Relaxed surfaces of TaMoB3 (Cmcm)

Miller indices refer to the conventional cell with roughly a = 3.3 Å, b = 19.2 Å, c = 3.1 Å. A slab's termination, or an adsorbate's site, needn't be the most stable one. Unless it was free, the lattice is the bulk crystal's, which may come from another functional.

A (131) slab (24 B, 8 Mo and 8 Ta atoms), relaxed in r2SCAN:
40
Lattice="4.4759 0 0 0.9698 10.1679 0 0 0 22.253" pbc="T T F"
B 3.03 1.816 7.534
B 2.948 8.933 7.601
B 1.94 0.454 7.79
B 1.845 5.998 7.77
Mo 0.782 2.364 7.894
B 1.812 7.71 8.026
Ta 5.143 9.791 7.968
Ta 4.06 6.872 8.117
B 0.73 4.767 8.226
Mo 2.981 4.065 8.319
B 0.862 0.998 9.588
B 5.249 8.18 9.687
Mo 3.067 1.637 9.846
B 4.162 5.278 9.845
Ta 2.992 9.045 10.01
Ta 1.909 6.126 10.16
Mo 0.826 3.358 10.329
B 5.225 9.879 10.274
B 4.139 6.981 10.426
B 3.064 4.02 10.56
B 3.177 0.249 11.693
B 3.072 7.455 11.827
Mo 0.939 0.911 11.924
B 1.986 4.558 11.979
Ta 0.827 8.311 12.093
Ta 4.219 5.392 12.243
Mo 3.174 2.632 12.407
B 3.049 9.159 12.408
B 1.963 6.256 12.565
B 0.904 3.271 12.665
Mo 3.26 0.204 13.933
B 2.005 9.669 14.027
Ta 3.151 7.565 14.136
B 0.923 6.727 14.227
Ta 2.068 4.646 14.285
Mo 0.983 1.905 14.359
B 4.301 3.815 14.463
B 0.891 8.438 14.483
B 3.212 2.453 14.719
B 4.264 5.504 14.652

A (131) slab with H added as an adsorbate (48 B, 1 H, 16 Mo and 16 Ta atoms), relaxed in r2SCAN with the first 40 atoms held:
81
Lattice="8.9518 0 0 0.9698 10.1679 0 0 0 22.253" pbc="T T F"
B 3.03 1.816 6.284
B 7.506 1.816 6.284
B 2.948 8.933 6.351
B 7.423 8.933 6.351
B 1.94 0.454 6.54
B 6.416 0.454 6.54
B 1.845 5.998 6.52
B 6.32 5.998 6.52
Mo 0.782 2.364 6.644
Mo 5.258 2.364 6.644
Ta 5.143 9.791 6.718
Ta 9.619 9.791 6.718
B 1.812 7.71 6.776
B 6.288 7.71 6.776
Ta 4.06 6.872 6.867
Ta 8.536 6.872 6.867
B 0.73 4.767 6.976
B 5.206 4.767 6.976
Mo 2.981 4.065 7.069
Mo 7.457 4.065 7.069
B 0.862 0.998 8.338
B 5.338 0.998 8.338
B 5.249 8.18 8.437
B 9.724 8.18 8.437
Mo 3.067 1.637 8.596
Mo 7.543 1.637 8.596
B 4.162 5.278 8.595
B 8.638 5.278 8.595
Ta 2.992 9.045 8.76
Ta 7.468 9.045 8.76
Ta 1.909 6.126 8.91
Ta 6.385 6.126 8.91
B 5.225 9.879 9.024
B 9.701 9.879 9.024
Mo 0.826 3.358 9.079
Mo 5.302 3.358 9.079
B 4.139 6.981 9.176
B 8.615 6.981 9.176
B 3.064 4.02 9.31
B 7.54 4.02 9.31
B 3.177 0.247 10.442
B 7.655 0.248 10.44
B 3.077 7.453 10.578
B 7.55 7.455 10.577
Mo 0.94 0.913 10.671
Mo 5.421 0.918 10.673
B 1.987 4.557 10.731
B 6.465 4.554 10.729
Ta 0.828 8.309 10.844
Ta 5.303 8.308 10.841
Ta 4.221 5.386 10.993
Ta 8.695 5.393 10.996
Mo 3.169 2.63 11.182
Mo 7.664 2.631 11.16
B 3.049 9.159 11.156
B 7.524 9.159 11.157
B 1.964 6.258 11.313
B 6.439 6.258 11.311
B 0.907 3.276 11.412
B 5.384 3.265 11.432
Mo 3.261 0.18 12.667
Mo 7.73 0.208 12.68
B 6.485 9.663 12.745
B 2.005 9.672 12.774
Ta 3.153 7.558 12.884
Ta 7.627 7.565 12.883
Ta 2.069 4.653 13.039
Ta 6.559 4.655 13.035
B 0.926 6.729 12.971
B 5.404 6.726 12.981
Mo 0.969 1.92 13.11
Mo 5.476 1.904 13.131
B 4.314 3.833 13.083
B 8.777 3.824 13.237
B 0.891 8.443 13.232
B 5.371 8.436 13.225
B 4.264 5.509 13.396
B 8.743 5.51 13.408
B 3.215 2.486 13.505
B 7.674 2.464 13.479
H 3.89 1.623 14.277

A (131) slab with H added as an adsorbate (48 B, 1 H, 16 Mo and 16 Ta atoms), relaxed in r2SCAN with the first 40 atoms held:
81
Lattice="8.9518 0 0 0.9698 10.1679 0 0 0 22.253" pbc="T T F"
B 3.03 1.816 6.284
B 7.506 1.816 6.284
B 2.948 8.933 6.351
B 7.423 8.933 6.351
B 1.94 0.454 6.54
B 6.416 0.454 6.54
B 1.845 5.998 6.52
B 6.32 5.998 6.52
Mo 0.782 2.364 6.644
Mo 5.258 2.364 6.644
Ta 5.143 9.791 6.718
Ta 9.619 9.791 6.718
B 1.812 7.71 6.776
B 6.288 7.71 6.776
Ta 4.06 6.872 6.867
Ta 8.536 6.872 6.867
B 0.73 4.767 6.976
B 5.206 4.767 6.976
Mo 2.981 4.065 7.069
Mo 7.457 4.065 7.069
B 0.862 0.998 8.338
B 5.338 0.998 8.338
B 5.249 8.18 8.437
B 9.724 8.18 8.437
Mo 3.067 1.637 8.596
Mo 7.543 1.637 8.596
B 4.162 5.278 8.595
B 8.638 5.278 8.595
Ta 2.992 9.045 8.76
Ta 7.468 9.045 8.76
Ta 1.909 6.126 8.91
Ta 6.385 6.126 8.91
B 5.225 9.879 9.024
B 9.701 9.879 9.024
Mo 0.826 3.358 9.079
Mo 5.302 3.358 9.079
B 4.139 6.981 9.176
B 8.615 6.981 9.176
B 3.064 4.02 9.31
B 7.54 4.02 9.31
B 3.18 0.253 10.446
B 7.653 0.252 10.441
B 3.077 7.456 10.576
B 7.552 7.456 10.577
Mo 0.942 0.913 10.672
Mo 5.423 0.912 10.677
B 1.985 4.555 10.731
B 6.462 4.56 10.729
Ta 0.829 8.311 10.841
Ta 5.307 8.309 10.841
Ta 4.216 5.393 10.996
Ta 8.695 5.393 10.995
Mo 3.172 2.632 11.183
Mo 7.652 2.637 11.162
B 3.048 9.161 11.151
B 7.529 9.16 11.157
B 1.961 6.263 11.305
B 6.439 6.26 11.313
B 0.9 3.271 11.429
B 5.378 3.279 11.43
Mo 3.271 0.184 12.675
Mo 7.745 0.211 12.683
B 2.014 9.667 12.763
B 6.485 9.673 12.795
Ta 3.156 7.564 12.883
Ta 7.629 7.568 12.884
Ta 2.068 4.678 13.023
Ta 6.552 4.659 13.032
B 0.927 6.733 12.981
B 5.404 6.728 12.986
Mo 0.954 1.895 13.128
Mo 5.481 1.897 13.116
B 4.32 3.818 13.112
B 8.77 3.823 13.15
B 0.896 8.445 13.231
B 5.37 8.437 13.232
B 4.266 5.504 13.4
B 8.744 5.508 13.405
B 3.261 2.425 13.485
B 7.678 2.462 13.474
H 2.282 2.784 14.308

A (131) slab with H added as an adsorbate (48 B, 1 H, 16 Mo and 16 Ta atoms), relaxed in r2SCAN with the first 40 atoms held:
81
Lattice="8.9518 0 0 0.9698 10.1679 0 0 0 22.253" pbc="T T F"
B 3.03 1.816 6.284
B 7.506 1.816 6.284
B 2.948 8.933 6.351
B 7.423 8.933 6.351
B 1.94 0.454 6.54
B 6.416 0.454 6.54
B 1.845 5.998 6.52
B 6.32 5.998 6.52
Mo 0.782 2.364 6.644
Mo 5.258 2.364 6.644
Ta 5.143 9.791 6.718
Ta 9.619 9.791 6.718
B 1.812 7.71 6.776
B 6.288 7.71 6.776
Ta 4.06 6.872 6.867
Ta 8.536 6.872 6.867
B 0.73 4.767 6.976
B 5.206 4.767 6.976
Mo 2.981 4.065 7.069
Mo 7.457 4.065 7.069
B 0.862 0.998 8.338
B 5.338 0.998 8.338
B 5.249 8.18 8.437
B 9.724 8.18 8.437
Mo 3.067 1.637 8.596
Mo 7.543 1.637 8.596
B 4.162 5.278 8.595
B 8.638 5.278 8.595
Ta 2.992 9.045 8.76
Ta 7.468 9.045 8.76
Ta 1.909 6.126 8.91
Ta 6.385 6.126 8.91
B 5.225 9.879 9.024
B 9.701 9.879 9.024
Mo 0.826 3.358 9.079
Mo 5.302 3.358 9.079
B 4.139 6.981 9.176
B 8.615 6.981 9.176
B 3.064 4.02 9.31
B 7.54 4.02 9.31
B 7.655 0.247 10.437
B 3.182 0.251 10.443
B 3.077 7.455 10.58
B 7.548 7.455 10.576
Mo 0.942 0.919 10.668
Mo 5.421 0.913 10.676
B 1.987 4.556 10.733
B 6.467 4.553 10.734
Ta 5.307 8.31 10.846
Ta 0.821 8.315 10.867
Ta 4.22 5.389 10.992
Ta 8.693 5.392 10.992
Mo 3.185 2.629 11.165
Mo 7.661 2.621 11.175
B 3.049 9.16 11.165
B 7.531 9.158 11.156
B 1.964 6.261 11.321
B 6.437 6.255 11.31
B 0.911 3.266 11.41
B 5.382 3.269 11.419
Mo 3.272 0.214 12.68
Mo 7.718 0.249 12.668
B 2.037 9.68 12.708
B 6.481 9.673 12.755
B 0.942 6.707 12.893
Ta 7.607 7.55 12.871
Ta 3.175 7.558 12.889
Ta 2.074 4.637 13.032
Ta 6.554 4.649 13.043
B 5.41 6.729 13.004
Mo 0.993 1.919 13.114
Mo 5.458 1.911 13.116
B 4.306 3.816 13.193
B 5.376 8.442 13.239
B 8.781 3.825 13.263
B 0.958 8.424 13.27
B 4.265 5.504 13.405
B 8.751 5.514 13.399
B 3.217 2.447 13.476
B 7.69 2.474 13.483
H 9.071 8.783 14.165

A (131) slab with Cl added as an adsorbate (48 B, 1 Cl, 16 Mo and 16 Ta atoms), relaxed in r2SCAN with the first 40 atoms held:
81
Lattice="8.9518 0 0 0.9698 10.1679 0 0 0 22.253" pbc="T T F"
B 3.03 1.816 6.284
B 7.506 1.816 6.284
B 2.948 8.933 6.351
B 7.423 8.933 6.351
B 1.94 0.454 6.54
B 6.416 0.454 6.54
B 1.845 5.998 6.52
B 6.32 5.998 6.52
Mo 0.782 2.364 6.644
Mo 5.258 2.364 6.644
Ta 5.143 9.791 6.718
Ta 9.619 9.791 6.718
B 1.812 7.71 6.776
B 6.288 7.71 6.776
Ta 4.06 6.872 6.867
Ta 8.536 6.872 6.867
B 0.73 4.767 6.976
B 5.206 4.767 6.976
Mo 2.981 4.065 7.069
Mo 7.457 4.065 7.069
B 0.862 0.998 8.338
B 5.338 0.998 8.338
B 5.249 8.18 8.437
B 9.724 8.18 8.437
Mo 3.067 1.637 8.596
Mo 7.543 1.637 8.596
B 4.162 5.278 8.595
B 8.638 5.278 8.595
Ta 2.992 9.045 8.76
Ta 7.468 9.045 8.76
Ta 1.909 6.126 8.91
Ta 6.385 6.126 8.91
B 5.225 9.879 9.024
B 9.701 9.879 9.024
Mo 0.826 3.358 9.079
Mo 5.302 3.358 9.079
B 4.139 6.981 9.176
B 8.615 6.981 9.176
B 3.064 4.02 9.31
B 7.54 4.02 9.31
B 7.653 0.25 10.445
B 3.177 0.251 10.444
B 3.076 7.455 10.576
B 7.549 7.451 10.577
Mo 0.94 0.908 10.674
Mo 5.418 0.908 10.677
B 1.985 4.558 10.723
B 6.461 4.562 10.754
Ta 0.83 8.309 10.84
Ta 5.309 8.303 10.842
Ta 4.223 5.387 10.981
Ta 8.694 5.391 10.996
Mo 3.186 2.639 11.158
Mo 7.635 2.653 11.162
B 3.053 9.16 11.156
B 7.53 9.152 11.162
B 6.443 6.244 11.338
B 1.965 6.258 11.308
B 0.905 3.267 11.411
B 5.39 3.305 11.451
Mo 3.266 0.199 12.683
Mo 7.739 0.202 12.686
B 2.009 9.67 12.768
B 6.484 9.669 12.789
B 5.393 6.727 12.934
Ta 3.153 7.562 12.882
Ta 7.636 7.56 12.89
Ta 2.069 4.654 13.021
B 0.931 6.732 12.983
Mo 1 1.904 13.103
Mo 5.478 1.902 13.099
B 4.3 3.817 13.085
B 8.796 3.814 13.187
Ta 6.553 4.666 13.24
B 0.895 8.441 13.229
B 5.368 8.435 13.228
B 7.715 2.425 13.45
B 3.217 2.452 13.45
B 4.236 5.515 13.368
B 8.77 5.506 13.389
Cl 6.391 4.717 15.619

A (131) slab with Cl added as an adsorbate (48 B, 1 Cl, 16 Mo and 16 Ta atoms), relaxed in r2SCAN with the first 40 atoms held:
81
Lattice="8.9518 0 0 0.9698 10.1679 0 0 0 22.253" pbc="T T F"
B 3.03 1.816 6.284
B 7.506 1.816 6.284
B 2.948 8.933 6.351
B 7.423 8.933 6.351
B 1.94 0.454 6.54
B 6.416 0.454 6.54
B 1.845 5.998 6.52
B 6.32 5.998 6.52
Mo 0.782 2.364 6.644
Mo 5.258 2.364 6.644
Ta 5.143 9.791 6.718
Ta 9.619 9.791 6.718
B 1.812 7.71 6.776
B 6.288 7.71 6.776
Ta 4.06 6.872 6.867
Ta 8.536 6.872 6.867
B 0.73 4.767 6.976
B 5.206 4.767 6.976
Mo 2.981 4.065 7.069
Mo 7.457 4.065 7.069
B 0.862 0.998 8.338
B 5.338 0.998 8.338
B 5.249 8.18 8.437
B 9.724 8.18 8.437
Mo 3.067 1.637 8.596
Mo 7.543 1.637 8.596
B 4.162 5.278 8.595
B 8.638 5.278 8.595
Ta 2.992 9.045 8.76
Ta 7.468 9.045 8.76
Ta 1.909 6.126 8.91
Ta 6.385 6.126 8.91
B 5.225 9.879 9.024
B 9.701 9.879 9.024
Mo 0.826 3.358 9.079
Mo 5.302 3.358 9.079
B 4.139 6.981 9.176
B 8.615 6.981 9.176
B 3.064 4.02 9.31
B 7.54 4.02 9.31
B 7.647 0.25 10.446
B 3.178 0.254 10.445
B 3.078 7.455 10.578
B 7.548 7.453 10.581
Mo 0.938 0.907 10.666
Mo 5.421 0.894 10.654
B 1.982 4.56 10.721
B 6.46 4.552 10.74
Ta 0.83 8.307 10.843
Ta 5.306 8.307 10.846
Ta 4.222 5.388 10.982
Ta 8.687 5.387 11.002
Mo 3.178 2.631 11.157
Mo 7.641 2.633 11.166
B 3.056 9.165 11.162
B 7.522 9.157 11.164
B 1.963 6.259 11.31
B 6.439 6.252 11.324
B 0.91 3.27 11.402
B 5.384 3.259 11.444
Mo 3.284 0.217 12.687
Mo 7.742 0.194 12.687
B 2.012 9.668 12.755
B 6.493 9.673 12.779
Ta 3.155 7.564 12.884
Ta 7.628 7.555 12.895
B 4.26 3.831 12.968
Ta 2.055 4.653 13.023
B 0.923 6.727 12.988
B 5.397 6.727 13.012
Mo 1.012 1.905 13.099
Ta 6.534 4.638 13.11
Mo 5.452 1.954 13.195
B 8.796 3.809 13.191
B 0.894 8.44 13.231
B 5.371 8.444 13.236
B 7.805 2.376 13.4
B 4.247 5.504 13.376
B 8.744 5.497 13.417
B 3.212 2.47 13.462
Cl 6.092 3.412 15.315
